Relaxed surfaces of SrZn4Se5 (P213)

Miller indices refer to the conventional cell with roughly a = 9.8 Å. A slab's termination, or an adsorbate's site, needn't be the most stable one. Unless it was free, the lattice is the bulk crystal's, which may come from another functional.

A (110) slab (40 Se, 8 Sr and 32 Zn atoms), relaxed in r2SCAN+rVV10:
80
Lattice="9.8265 0 0 0 13.8968 0 0 0 28.9487" pbc="T T F"
Se 7.739 4.102 7.898
Se 6.78 0.082 8.139
Se 4.514 6.549 8.209
Se 5.531 10.438 8.167
Zn 6.197 2.423 8.313
Zn 3.933 8.812 8.658
Se 8.204 7.929 9.04
Zn 3.287 4.716 9.075
Zn 6.779 5.959 9.068
Zn 5.107 12.6 9.067
Se 4.016 2.509 9.247
Sr 0.993 12.029 9.242
Se 0.468 1.043 9.657
Se 1.971 9.213 9.98
Zn 6.945 9.674 10.107
Zn 8.094 0.102 10.191
Se 1.397 5.339 10.485
Zn 0.125 7.519 10.618
Sr 8.782 3.505 10.651
Se 8.396 11.597 10.944
Se 3.486 12.798 10.869
Zn 5.108 2.97 11.44
Sr 3.858 7.002 11.425
Se 6.256 5.181 11.52
Zn 1.734 0.742 11.692
Zn 3.162 10.488 11.745
Se 6.939 1.34 12.02
Se 5.39 9.467 12.153
Sr 5.946 12.465 12.718
Se 3.096 2.486 12.776
Zn 1.71 4.479 12.79
Se 9.096 7.88 12.82
Zn 9.51 11.712 13.185
Zn 7.804 5.892 13.329
Se 1.72 10.427 13.707
Se 0.609 13.88 13.672
Se 9.329 3.962 13.764
Zn 8.623 1.568 13.851
Se 2.794 6.277 14.126
Zn 1.108 8.109 14.355
Zn 6.021 9.262 14.594
Se 7.707 11.094 14.823
Zn 3.71 1.906 15.097
Se 6.634 6.944 15.242
Se 4.416 13.409 15.184
Se 5.522 3.491 15.277
Zn 2.891 11.479 15.619
Zn 4.597 5.659 15.764
Se 4.183 9.491 16.129
Se 8.009 0.988 16.173
Sr 1.033 4.906 16.231
Zn 6.623 12.892 16.159
Se 0.477 7.903 16.796
Se 2.026 2.134 16.928
Zn 8.076 6.883 17.203
Zn 6.647 2.732 17.257
Se 1.342 12.19 17.428
Zn 0.194 0.504 17.508
Sr 8.771 10.369 17.523
Se 3.482 5.774 18.005
Se 8.399 4.573 18.079
Zn 5.038 9.852 18.331
Sr 3.869 13.866 18.298
Se 6.31 12.031 18.464
Zn 3.181 3.372 18.758
Zn 2.032 7.697 18.842
Se 6.884 8.158 18.969
Se 5.381 2.432 19.292
Se 8.929 0.966 19.701
Sr 5.906 5.342 19.707
Zn 0.194 4.771 19.882
Se 3.291 9.442 19.909
Zn 1.865 11.412 19.881
Zn 8.2 12.655 19.873
Zn 8.846 8.559 20.29
Zn 1.284 1.051 20.635
Se 9.427 10.822 20.74
Se 1.867 3.393 20.81
Se 0.618 6.933 20.781
Se 2.826 13.269 21.051

A (211) slab (60 Se, 12 Sr and 48 Zn atoms), relaxed in r2SCAN+rVV10 with the first 44 atoms held:
120
Lattice="13.8968 0 0 0 17.02 0 0 0 27.4973" pbc="T T F"
Zn 7.953 12.355 11.712
Zn 10.971 9.732 11.774
Se 12.958 16.637 11.75
Se 9.766 14.04 11.866
Zn 5.385 15.405 12.023
Se 1.696 2.694 12.07
Se 11.71 3.495 12.354
Zn 2.46 5.062 12.369
Se 4.514 9.168 12.373
Zn 4.089 11.632 12.446
Zn 9.126 16.409 12.378
Se 2.983 15.913 12.528
Zn 11.986 5.958 12.686
Se 8.726 10.24 12.752
Se 5.966 13.166 12.859
Sr 1.513 9.128 13.166
Zn 6.334 1.941 13.28
Se 0.491 6.265 13.333
Se 6.948 16.637 13.375
Zn 0 12.355 13.452
Se 12.609 10.24 13.602
Zn 2.469 1.008 13.717
Zn 8.245 5.958 13.75
Se 4.413 5.29 13.756
Zn 12.734 16.409 14.134
Se 8.095 3.495 14.155
Se 2.327 11.938 14.202
Se 10.423 0.215 14.298
Zn 10.423 2.649 14.298
Se 10.423 6.823 14.298
Zn 4.637 7.614 14.335
Sr 10.423 12.33 14.298
Sr 0 3.455 14.556
Se 4.457 1.819 14.865
Se 12.857 14.04 14.945
Zn 7.963 9.732 15.084
Se 6.948 7.493 15.169
Sr 1.961 14.801 15.171
Zn 6.4 13.288 15.277
Se 0.656 0.591 15.358
Zn 1.005 6.681 15.723
Zn 4.023 4.059 15.786
Se 6.01 10.964 15.762
Se 2.818 8.367 15.877
Se 2.778 2.649 7.727
Se 8.656 8.47 7.903
Zn 1.016 1.151 8.194
Se 9.88 4.563 8.297
Se 0.049 5.728 8.288
Se 4.783 9.064 8.296
Se 11.482 14.787 8.267
Zn 12.145 4.216 8.585
Se 1.686 15.963 8.644
Zn 2.081 4.574 8.787
Zn 9.373 10.468 8.828
Se 12.748 1.868 8.88
Zn 9.828 6.798 9
Zn 4.983 11.217 9.108
Sr 8.595 14.81 9.094
Se 7.419 11.95 9.341
Se 5.756 15.809 9.633
Zn 11.683 16.728 9.552
Zn 13.448 7.521 9.732
Se 11.454 10.987 9.747
Sr 3.57 0.857 10.08
Zn 3.459 8.404 10.138
Se 1.156 9.237 10.133
Zn 1.384 11.603 10.215
Zn 11.591 13.359 10.184
Se 9.39 0.626 10.289
Se 3.466 5.895 10.298
Se 3.506 12.634 10.254
Sr 6.949 8.908 10.421
Zn 7.003 0.5 10.668
Se 11.362 7.455 10.861
Zn 1.071 15.487 10.872
Se 5.879 2.677 10.995
Sr 8.929 3.558 10.975
Se 13.876 13.255 11.202
Zn 13.364 1.979 11.268
Se 7.633 6.218 11.404
Zn 5.516 5.129 11.467
Zn 12.34 9.87 16.031
Se 8.654 14.082 16.088
Zn 9.075 16.577 16.233
Se 11.398 3.522 16.372
Zn 10.831 6.052 16.51
Zn 2.385 10.759 16.476
Se 4.738 14.853 16.488
Se 9.96 10.212 16.57
Se 1.811 4.513 16.657
Zn 4.934 0.521 16.847
Se 12.942 7.231 17.129
Sr 8.293 3.409 17.221
Zn 13.383 13.126 17.273
Se 0.121 10.817 17.378
Se 7.247 0.577 17.505
Zn 6.92 6.674 17.466
Se 5.572 4.602 17.623
Zn 12.229 1.794 17.776
Zn 9.42 12.363 17.773
Zn 1.343 0.13 17.939
Zn 3.266 13.582 17.938
Zn 5.869 10.717 18.144
Se 10.529 0.153 18.219
Se 1.159 14.699 18.224
Se 9.22 6.159 18.301
Sr 3.596 6.656 18.421
Sr 6.957 14.758 18.502
Se 3.42 1.142 18.608
Se 3.538 11.372 18.575
Zn 11.447 15.166 18.558
Zn 0.195 5.916 18.664
Zn 1.857 3.099 18.864
Se 11.521 12.961 18.928
Se 5.988 8.374 19.015
Sr 8.821 9.065 19.144
Se 13.884 1.59 19.355
Se 7.683 11.931 19.419
Se 1.598 5.142 20.282

A (201) slab (60 Se, 12 Sr and 48 Zn atoms), relaxed in r2SCAN+rVV10:
120
Lattice="9.8265 0 0 0 21.9727 0 0 0 28.3624" pbc="T T F"
Se 5.333 13.072 7.694
Se 0.521 17.737 7.662
Sr 8.585 20.27 7.968
Se 6.325 0.265 8.106
Sr 1.188 14.666 8.101
Se 9.404 3.066 8.256
Se 1.827 5.883 8.447
Zn 4.027 11.382 8.533
Zn 9.331 5.448 8.666
Se 4.413 9.069 9.014
Zn 7.79 1.698 9.334
Se 8.182 10.726 9.258
Se 7.517 6.736 9.431
Se 3.483 15.885 9.446
Zn 8.948 17.164 9.537
Zn 6.753 12.658 9.556
Zn 1.454 3.813 9.689
Se 1.967 12.174 9.713
Zn 2.033 17.771 9.683
Se 8.537 14.774 9.896
Se 6.967 18.666 9.915
Zn 5.644 20.889 9.914
Se 2.972 1.949 10.04
Zn 2.851 7.396 10.027
Zn 6.626 9.083 10.004
Se 3.317 19.885 9.964
Zn 1.953 21.786 9.956
Zn 6.045 5.174 10.343
Se 9.45 21.707 10.498
Zn 0.126 10.865 10.882
Zn 3.136 13.986 10.966
Se 6.677 2.99 11.126
Sr 5.949 16.042 11.135
Se 4.021 5.698 11.356
Se 1.293 8.692 11.522
Zn 8.706 19.531 11.473
Se 0.563 17.784 11.636
Se 5.353 13.088 11.724
Sr 3.728 10.513 11.758
Zn 4.584 1.959 11.863
Se 0.433 4.496 12.132
Zn 9.515 15.45 12.074
Sr 8.688 7.133 12.318
Se 5.446 21.672 12.271
Zn 3.631 20.002 12.442
Se 6.246 8.959 12.541
Sr 1.041 1.544 12.579
Se 9.11 11.917 12.859
Se 1.752 14.54 12.919
Zn 8.094 3.673 12.999
Zn 5.144 6.833 13.167
Se 4.398 17.812 13.249
Se 7.672 15.581 13.721
Se 8.036 19.563 13.793
Se 3.519 2.753 13.972
Zn 1.974 4.736 14.049
Zn 1.66 8.68 13.971
Zn 7.828 10.236 13.996
Zn 5.987 13.753 14.046
Se 1.992 20.949 14.047
Se 6.906 5.418 14.316
Zn 1.074 12.615 14.316
Zn 6.887 21.632 14.313
Se 8.433 1.642 14.391
Zn 2.915 16.131 14.366
Zn 6.574 17.688 14.392
Se 3.123 6.804 14.57
Se 2.758 10.786 14.641
Se 9.311 8.555 15.114
Zn 0.231 19.534 15.195
Zn 3.181 0.721 15.364
Se 6.666 11.827 15.443
Se 4.197 14.451 15.503
Sr 5.954 2.85 15.783
Se 1.333 17.408 15.822
Zn 8.544 6.366 15.921
Sr 3.775 19.234 16.045
Se 0.533 4.696 16.092
Se 5.346 21.871 16.231
Zn 4.602 10.917 16.288
Zn 9.498 2.435 16.499
Se 0.44 13.279 16.638
Sr 8.641 15.854 16.604
Se 5.476 8.584 16.726
Se 6.207 17.675 16.84
Zn 3.793 6.836 16.889
Se 8.934 20.669 17.006
Se 1.763 1.405 17.237
Sr 1.035 10.325 17.227
Zn 8.049 12.382 17.397
Zn 5.039 15.502 17.48
Se 4.537 4.66 17.865
Zn 1.132 21.193 18.019
Se 7.886 2.445 18.322
Zn 7.764 18.971 18.335
Zn 6.866 4.581 18.406
Zn 0.731 5.478 18.448
Se 8.23 6.482 18.399
Se 2.053 7.702 18.447
Zn 1.713 17.284 18.359
Se 3.624 11.593 18.467
Se 6.88 14.193 18.649
Zn 6.367 0.582 18.673
Zn 6.946 8.596 18.68
Zn 4.035 9.203 18.825
Zn 1.839 13.71 18.807
Se 8.397 10.482 18.916
Se 2.604 19.631 18.931
Zn 2.877 2.696 19.028
Se 3.269 15.642 19.104
Se 9.326 17.298 19.349
Zn 4.418 20.919 19.696
Zn 8.94 14.986 19.829
Se 6.74 20.485 19.916
Se 4.491 1.328 20.106
Se 1.412 4.13 20.257
Sr 6.101 11.701 20.262
Sr 3.672 6.098 20.394
Se 5.434 8.63 20.701
Se 0.42 13.295 20.668

A (210) slab (60 Se, 12 Sr and 48 Zn atoms), relaxed in r2SCAN+rVV10:
120
Lattice="9.8265 0 0 0 21.9727 0 0 0 29.1922" pbc="T T F"
Se 4.812 21.275 7.622
Se 0.406 19.588 7.804
Se 8.249 15.749 7.887
Se 4.487 3.175 8.189
Zn 3.398 0.974 8.352
Zn 8.591 18.001 8.389
Se 2.913 10.085 8.846
Zn 3.955 5.3 9.147
Se 8.237 4.23 9.191
Se 5.553 6.977 9.178
Zn 6.484 2.709 9.411
Sr 8.474 21.462 9.395
Sr 5.81 16.004 9.632
Se 1.327 1.225 9.691
Se 1.934 14.127 9.826
Zn 9.618 15.314 9.82
Zn 1.387 18.849 9.782
Zn 5.097 20.699 9.88
Zn 4.654 9.058 10.141
Se 6.815 10.27 10.113
Se 6.852 18.868 10.066
Se 1.917 5.249 10.433
Sr 1.135 8.277 10.413
Zn 2.25 11.767 10.365
Zn 0.182 3.364 10.561
Zn 6.987 5.74 10.717
Se 6.158 0.878 10.95
Zn 6.224 12.32 11.043
Se 3.114 19.917 11.08
Se 0.552 17.186 11.232
Sr 3.587 2.694 11.272
Se 7.67 14.229 11.362
Zn 1.655 21.773 11.705
Zn 8.518 18.621 11.882
Se 0.471 10.82 12.034
Zn 2.793 14.594 12.021
Se 8.496 7.198 12.081
Zn 8.06 9.65 12.069
Se 4.119 12.459 12.105
Se 3.489 8.34 12.423
Se 4.457 16.413 12.369
Se 5.38 4.748 12.546
Zn 3.135 5.923 12.495
Se 9.296 20.949 12.46
Zn 7.854 0.99 12.753
Se 9.157 3.02 12.77
Zn 3.751 18.681 13.115
Zn 6.613 15.503 13.188
Se 2.749 1.043 13.582
Zn 1.818 9.668 13.729
Sr 8.776 12.746 13.822
Se 5.547 20.118 13.774
Se 7.947 17.405 13.906
Sr 5.922 7.448 13.971
Se 1.327 14.579 14.064
Se 1.744 5.154 14.347
Zn 9.539 6.561 14.254
Se 6.983 10.259 14.258
Zn 5.117 11.927 14.311
Zn 1.106 2.75 14.388
Se 6.657 1.438 14.845
Zn 6.019 3.842 14.804
Zn 4.626 0.031 14.938
Zn 0.203 16.638 14.882
Se 2.07 18.305 14.934
Se 6.241 13.985 15.128
Sr 1.009 21.117 15.221
Se 3.034 11.16 15.286
Se 0.634 8.447 15.419
Sr 3.863 15.819 15.37
Zn 6.731 18.896 15.464
Se 7.662 5.549 15.61
Zn 1.7 13.061 16.004
Zn 8.664 9.884 16.077
Se 4.244 3.572 16.422
Zn 2.941 5.601 16.439
Se 0.467 1.844 16.647
Zn 8.048 0.668 16.697
Se 4.383 7.616 16.732
Se 9.37 12.151 16.824
Se 8.403 20.224 16.769
Se 9.032 16.105 17.087
Zn 3.147 18.914 17.123
Se 3.583 21.367 17.111
Zn 7.706 13.971 17.171
Se 5.384 17.744 17.159
Zn 3.604 9.944 17.311
Zn 6.569 6.792 17.487
Se 2.757 14.335 17.83
Sr 8.501 3.898 17.92
Se 5.465 11.378 17.96
Se 8.027 8.648 18.112
Zn 1.311 16.245 18.15
Se 1.245 5.714 18.242
Zn 2.073 0.851 18.475
Zn 5.096 3.228 18.631
Se 6.83 1.343 18.76
Zn 7.163 16.798 18.827
Sr 6.048 20.287 18.779
Se 1.939 9.696 19.126
Se 1.901 18.295 19.079
Zn 9.567 19.506 19.051
Zn 0.184 7.865 19.313
Zn 6.301 9.715 19.41
Zn 4.705 13.25 19.372
Se 6.847 14.437 19.366
Se 6.24 5.367 19.501
Sr 0.897 12.561 19.56
Zn 1.57 3.883 19.781
Sr 3.561 7.102 19.797
Zn 8.868 1.292 20.045
Se 3.324 2.362 20.001
Se 0.639 21.587 20.014
Se 7.826 18.48 20.347
Zn 8.311 5.618 20.84
Zn 3.678 10.563 20.803
Se 9.401 3.417 21.003
Se 3.336 12.816 21.305
Se 5.319 8.977 21.388
Se 9.725 7.29 21.57

A (111) slab (40 Se, 8 Sr and 32 Zn atoms), relaxed in r2SCAN+rVV10 with the first 32 atoms held:
80
Lattice="13.8968 0 0 6.9484 12.035 0 0 0 26.1829" pbc="T T F"
Se 12.914 4.579 11.134
Se 17.371 8.895 11.134
Se 11.405 10.596 11.134
Zn 4.023 0.98 11.256
Zn 11.037 2.994 11.256
Zn 5.785 8.061 11.256
Se 11.462 0.648 12.008
Se 1.778 1.784 12.008
Zn 6.948 4.012 11.964
Se 7.605 9.603 12.008
Sr 8.462 0.874 12.769
Se 5.661 2.068 12.81
Se 9.276 3.869 12.81
Sr 3.474 4.27 12.769
Se 5.909 6.098 12.81
Sr 8.909 6.891 12.769
Zn 13.348 5.5 13.373
Zn 16.357 8.81 13.373
Zn 11.986 9.76 13.373
Se 15.593 6.477 13.881
Se 11.71 7.327 13.881
Se 14.387 10.265 13.881
Zn 14.911 2.083 14.377
Zn 8.245 10.115 14.377
Zn 18.534 11.872 14.377
Se 12.958 3.47 14.605
Se 18.309 9.487 14.605
Se 10.423 11.113 14.605
Se 0 0 15.203
Zn 5.385 2.4 15.273
Zn 9.126 3.464 15.273
Zn 6.334 6.171 15.273
Zn 2.225 0.819 8.213
Zn 12.075 1.517 8.213
Se 14.319 2.352 8.15
Zn 6.546 9.699 8.213
Se 8.774 10.493 8.15
Se 18.597 11.225 8.15
Se 4.426 1.396 8.792
Se 10.475 3.136 8.792
Se 5.944 7.504 8.792
Zn 8.399 2.102 9.149
Zn 4.569 3.71 9.149
Zn 7.876 6.223 9.149
Se 13.897 8.023 9.079
Se 6.948 4.012 9.44
Se 16.649 5.053 9.791
Se 9.948 7.125 9.791
Se 15.093 11.892 9.791
Zn 12.278 6.537 9.998
Zn 15.993 7.365 9.998
Zn 13.419 10.168 9.998
Zn 14.883 3.429 10.289
Zn 9.425 9.466 10.289
Zn 17.382 11.174 10.289
Sr 0 0 10.482
Se 9.744 1.058 15.519
Se 2.993 3.067 15.519
Se 8.108 7.91 15.519
Se 6.948 4.012 16.025
Zn 16.405 5.496 16.1
Zn 10.454 7.114 16.1
Zn 14.831 11.459 16.1
Sr 13.897 8.023 16.198
Se 5.944 0.603 16.873
Se 10.402 4.846 16.873
Se 4.499 6.586 16.873
Zn 12.726 4.079 16.953
Zn 17.898 8.982 16.953
Zn 11.066 11.009 16.953
Zn 0 0 17.695
Se 14.598 5.518 17.732
Se 11.376 8.669 17.732
Se 15.716 9.884 17.732
Sr 10.536 0.218 18.341
Sr 1.869 2.801 18.341
Sr 8.439 9.016 18.341
Se 12.88 2.097 18.498
Se 19.537 10.106 18.498
Se 9.273 11.867 18.498

A (221) slab (80 Se, 16 Sr and 64 Zn atoms), relaxed in r2SCAN+rVV10 with the first 80 atoms held:
160
Lattice="13.8968 0 0 6.9484 20.8452 0 0 0 30.5068" pbc="T T F"
Se 9.276 6.218 12.037
Se 11.462 2.9 12.142
Zn 13.348 7.941 12.135
Se 11.71 9.838 12.127
Se 6.948 14.727 12.117
Se 4.413 12.113 12.235
Se 16.715 15.85 12.191
Se 17.371 19.863 12.332
Se 15.593 9.02 12.358
Se 5.661 4.485 12.527
Zn 19.682 19.094 12.676
Sr 8.462 3.325 12.813
Zn 14.902 14.385 13.038
Se 7.605 20.782 12.98
Se 12.914 15.71 13.506
Se 8.095 10.878 13.597
Zn 6.334 9.104 13.78
Se 12.958 6.323 13.873
Sr 13.897 11.076 13.948
Zn 14.911 4.926 14.03
Zn 11.037 14.218 14.055
Zn 10.423 10.269 14.202
Zn 5.037 0.46 14.251
Zn 9.126 6.499 14.517
Zn 6.948 15.39 14.459
Sr 8.909 18.38 14.451
Zn 16.357 20.391 14.51
Se 7.439 1.084 14.602
Zn 11.586 2.765 14.642
Zn 17.92 12.279 14.603
Zn 16.366 8.595 14.676
Se 5.909 17.628 14.705
Zn 5.385 5.475 14.807
Se 2.983 6.181 14.925
Zn 1.297 1.074 15.12
Se 3.474 2.096 15.068
Se 4.457 9.919 15.144
Se 15.675 13.259 15.108
Se 6.948 7.261 15.2
Sr 17.371 15.857 15.164
Se 9.276 15.482 15.312
Se 13.897 3.147 15.393
Se 11.462 12.165 15.418
Zn 13.348 17.205 15.411
Se 11.71 19.102 15.402
Se 11.361 0.533 15.51
Se 9.766 4.269 15.466
Se 10.423 8.282 15.607
Se 15.593 18.284 15.633
Se 5.661 13.75 15.802
Zn 12.734 7.513 15.951
Sr 8.462 12.59 16.088
Zn 7.953 2.804 16.314
Se 14.553 9.201 16.256
Se 5.966 4.129 16.782
Se 8.095 20.142 16.873
Se 12.958 15.587 17.148
Zn 6.334 18.368 17.056
Sr 13.897 20.341 17.223
Zn 4.089 2.637 17.33
Zn 14.911 14.191 17.306
Zn 5.037 9.725 17.526
Zn 10.423 19.534 17.478
Zn 13.897 3.809 17.735
Sr 15.857 6.799 17.726
Zn 9.408 8.81 17.785
Zn 9.126 15.763 17.792
Zn 10.971 0.699 17.879
Se 7.439 10.348 17.878
Zn 11.586 12.029 17.917
Se 12.857 6.047 17.981
Zn 16.366 17.859 17.951
Zn 5.385 14.739 18.082
Se 16.88 15.446 18.201
Se 17.371 11.361 18.344
Se 8.726 1.678 18.384
Sr 10.423 4.277 18.439
Zn 15.194 10.339 18.395
Se 18.353 19.184 18.42
Se 6.948 16.526 18.475
Se 14.326 3.58 8.058
Zn 12.08 2.786 8.305
Zn 2.256 2.146 8.477
Se 10.448 4.445 8.489
Zn 4.579 5.089 8.746
Se 11.672 0.493 8.846
Se 6.915 5.685 8.809
Se 4.483 2.713 8.884
Se 2.91 6.689 8.9
Zn 8.25 3.759 9.069
Se 8.774 20.659 9.054
Zn 20.455 19.902 9.344
Zn 14.928 5.418 9.666
Se 12.919 6.711 10.108
Se 8.141 1.618 10.212
Se 19.859 17.91 10.47
Se 13.898 18.497 10.596
Zn 11.225 5.118 10.78
Zn 6.511 0.001 10.857
Zn 10.416 1.006 10.872
Sr 13.952 1.979 10.858
Zn 6.892 6.204 11.199
Sr 8.885 9.003 11.177
Se 14.395 12.778 11.218
Zn 7.878 16.764 11.18
Zn 4.044 3.049 11.309
Zn 9.445 20.198 11.344
Se 5.993 8.496 11.413
Zn 12.113 12.097 11.456
Se 9.955 17.805 11.548
Se 10.466 13.758 11.588
Zn 15.987 18.082 11.644
Zn 16.195 11.246 11.678
Se 1.846 4.108 11.792
Zn 18.485 14.392 11.841
Se 4.481 0.649 11.891
Sr 3.571 6.694 11.856
Zn 12.293 17.294 11.871
Zn 8.446 12.842 12.345
Se 13.896 12.403 18.587
Se 4.488 0.612 18.666
Se 2.297 3.844 18.675
Zn 6.432 5.656 18.699
Se 4.774 7.517 18.685
Se 11.413 9.768 18.662
Se 9.759 13.534 18.676
Se 8.658 6.691 18.935
Se 10.39 17.604 18.908
Se 12.685 2.101 19.072
Zn 12.713 16.869 19.206
Sr 1.631 0.896 19.369
Se 14.588 18.483 19.511
Zn 7.869 12.11 19.645
Se 15.032 8.532 20.132
Se 5.961 13.487 20.115
Zn 8.111 3.055 20.356
Se 5.925 3.832 20.355
Zn 13.092 6.947 20.447
Zn 4.117 11.967 20.604
Sr 6.973 8.904 20.697
Zn 3.536 8.073 20.807
Zn 2.149 4.828 20.919
Zn 12.245 3.534 20.988
Zn 10.964 10.028 21.05
Zn 13.894 13.15 20.961
Sr 15.73 16.061 20.954
Se 12.86 15.39 21.215
Zn 9.409 6.411 21.413
Se 9.966 3.915 21.57
Se 8.801 11.087 21.647
Sr 10.52 13.538 21.627
Se 13.867 4.948 21.848
Se 16.207 13.238 21.821
Zn 5.855 5.603 21.948
Se 11.357 7.747 21.862
Se 4.438 9.957 22.022
Se 3.53 6.117 22.297
Se 12.594 11.518 22.263
Sr 15.392 10.459 22.486
Se 7.558 6.866 22.857

A (100) slab (40 Se, 8 Sr and 32 Zn atoms), relaxed in r2SCAN+rVV10:
80
Lattice="9.8265 0 0 0 9.8265 0 0 0 36.38" pbc="T T F"
Se 5.428 4.923 7.785
Se 8.712 6.761 8.736
Zn 7.459 4.73 8.992
Zn 4.149 3.475 9.056
Sr 6.069 7.966 9.203
Se 2.058 4.499 9.77
Se 8.368 2.71 9.88
Se 4.524 1.297 10.225
Zn 2.964 6.45 10.741
Zn 9.073 7.373 10.973
Zn 6.74 1.663 11.282
Zn 0.271 3.67 11.251
Se 5.226 6.203 11.426
Se 1.599 8.222 11.457
Se 7.578 9.175 11.851
Zn 3.024 0.342 12.051
Sr 3.834 3.673 12.32
Se 9.288 5.527 12.655
Se 1.343 2.032 12.837
Zn 5.839 7.913 13.036
Se 6.366 2.746 13.588
Zn 1.278 6.943 13.58
Se 4.099 9.239 13.979
Sr 8.72 0.937 14.23
Zn 7.78 4.63 14.391
Se 2.837 5.338 14.67
Zn 1.692 3.144 15.026
Se 6.624 6.677 15.042
Zn 5.183 1.199 15.181
Se 0.433 8.424 15.382
Se 9.312 3.518 16.047
Zn 4.617 6.031 16.292
Zn 8.046 8.045 16.449
Se 3.144 1.803 16.45
Se 6.961 0.43 16.769
Zn 1.934 9.56 17.027
Sr 1.036 5.935 17.131
Se 5.563 4.223 17.556
Se 3.517 7.751 17.734
Zn 8.645 1.915 17.851
Zn 3.732 2.998 18.529
Se 8.431 6.989 18.646
Se 0.65 0.69 18.824
Sr 5.949 8.805 19.249
Zn 6.848 5.18 19.353
Se 2.048 4.483 19.611
Se 8.057 3.11 19.93
Zn 3.133 6.695 19.931
Zn 9.53 8.709 20.088
Se 4.399 1.395 20.333
Se 5.347 6.315 20.998
Zn 0.27 3.714 21.199
Se 1.71 8.063 21.338
Zn 6.605 1.769 21.354
Se 7.751 9.401 21.71
Zn 2.866 0.283 21.989
Sr 3.807 3.976 22.15
Se 9.012 5.501 22.401
Se 1.453 2.167 22.792
Zn 6.191 7.797 22.8
Zn 0.926 6.827 23.344
Se 6.256 2.881 23.543
Se 4.375 9.212 23.725
Sr 8.748 1.24 24.06
Zn 7.937 4.572 24.329
Se 2.665 5.565 24.529
Se 6.513 6.518 24.923
Se 0.312 8.536 24.954
Zn 5.184 1.244 25.129
Zn 1.827 3.251 25.098
Zn 4.159 7.367 25.407
Zn 7.877 8.29 25.639
Se 9.437 3.616 26.155
Se 3.455 2.203 26.5
Se 6.971 0.415 26.611
Sr 1.156 6.773 27.177
Zn 9.062 1.438 27.324
Zn 2.546 0.183 27.388
Se 3.799 7.979 27.644
Se 0.515 9.816 28.595

A (201) slab (60 Se, 12 Sr and 48 Zn atoms), relaxed in r2SCAN+rVV10:
120
Lattice="9.8265 0 0 0 21.9727 0 0 0 30.4477" pbc="T T F"
Se 6.561 3.845 7.85
Se 5.633 21.91 8.71
Zn 5.224 2.286 8.905
Se 0.435 4.588 8.868
Sr 8.276 6.977 8.97
Se 9.323 11.698 9.086
Sr 0.988 1.645 9.236
Se 6.108 8.982 9.267
Zn 4.038 20.454 9.621
Zn 8.063 3.774 9.679
Se 4.564 18.126 9.847
Zn 7.697 10.473 10.225
Se 7.773 15.58 10.322
Se 8.227 19.615 10.254
Se 3.458 2.789 10.581
Se 2.003 21.114 10.736
Zn 7 21.617 10.797
Zn 1.786 4.737 10.86
Zn 0.813 12.047 10.914
Zn 6.809 17.725 10.855
Zn 1.925 8.554 10.984
Se 8.447 1.735 11.066
Se 3.304 6.662 11.15
Zn 5.671 7.59 11.12
Se 2.853 10.728 11.09
Zn 6.212 14.092 11.158
Zn 3.323 16.596 11.171
Se 7.066 5.517 11.325
Se 9.438 8.435 11.541
Zn 0.169 19.657 11.861
Se 6.586 11.827 12.038
Se 4.01 14.508 11.967
Zn 3.158 0.862 12.093
Se 1.417 17.526 12.389
Sr 5.897 3.029 12.45
Zn 8.921 6.305 12.682
Se 5.403 0.014 12.794
Sr 3.847 19.437 12.787
Zn 4.533 10.755 12.85
Se 0.82 4.685 13.044
Se 0.4 13.165 13.1
Sr 8.756 15.874 13.14
Zn 9.569 2.532 13.159
Se 5.36 8.511 13.421
Se 6.255 17.733 13.417
Zn 3.539 6.816 13.618
Sr 1.012 10.143 13.714
Se 9.14 20.693 13.841
Zn 8.021 12.4 13.902
Zn 5.1 15.583 13.937
Se 1.76 1.395 14.013
Se 4.432 4.7 14.541
Se 7.723 2.447 14.853
Zn 1.749 17.4 14.86
Zn 7.811 18.982 14.924
Se 8.077 6.465 15.026
Se 3.466 11.505 15.007
Zn 1.936 13.442 15.069
Se 6.887 14.241 15.12
Zn 6.038 0.617 15.166
Se 1.974 7.732 15.328
Zn 1.125 21.356 15.282
Zn 6.849 8.53 15.379
Se 8.379 10.467 15.44
Se 3.164 15.508 15.422
Zn 2.897 2.991 15.524
Zn 6.662 4.573 15.588
Se 2.809 19.525 15.595
Se 9.345 17.273 15.907
Se 6.674 20.578 16.435
Zn 0.187 6.39 16.511
Zn 3.108 9.573 16.546
Se 4.227 1.279 16.606
Sr 5.925 11.83 16.733
Zn 8.452 15.156 16.83
Se 1.342 4.239 17.031
Se 0.446 13.462 17.026
Sr 3.843 6.099 17.308
Se 5.313 8.808 17.348
Zn 4.655 19.441 17.289
Se 5.733 17.288 17.403
Zn 9.446 11.218 17.597
Sr 8.76 2.536 17.66
Se 0.49 21.959 17.653
Zn 4.008 15.668 17.766
Sr 0.984 18.944 17.997
Se 6.33 4.446 18.059
Se 1.673 10.146 18.41
Zn 8.072 21.111 18.355
Se 8.923 7.464 18.481
Zn 5.083 2.315 18.586
Se 4.525 13.537 18.907
Se 2.153 16.456 19.123
Zn 8.237 5.376 19.277
Zn 1.299 7.881 19.29
Zn 0.758 14.383 19.328
Se 8.218 15.311 19.298
Se 7.766 11.245 19.358
Se 3.534 20.238 19.382
Zn 5.726 9.926 19.534
Zn 6.839 13.419 19.464
Zn 1.895 4.248 19.593
Zn 6.7 17.236 19.588
Zn 2.087 0.356 19.651
Se 6.917 0.859 19.711
Se 8.371 19.184 19.867
Se 2.859 6.393 20.126
Se 3.314 2.358 20.193
Zn 2.784 11.5 20.222
Se 9.477 3.847 20.601
Zn 8.951 1.518 20.826
Zn 3.149 18.199 20.768
Se 1.195 12.991 21.181
Sr 5.902 20.328 21.212
Se 4.41 10.275 21.362
Sr 3.362 14.995 21.478
Zn 0.311 19.686 21.543
Se 5.349 17.385 21.58
Se 0.72 0.063 21.738
Se 1.647 18.128 22.598
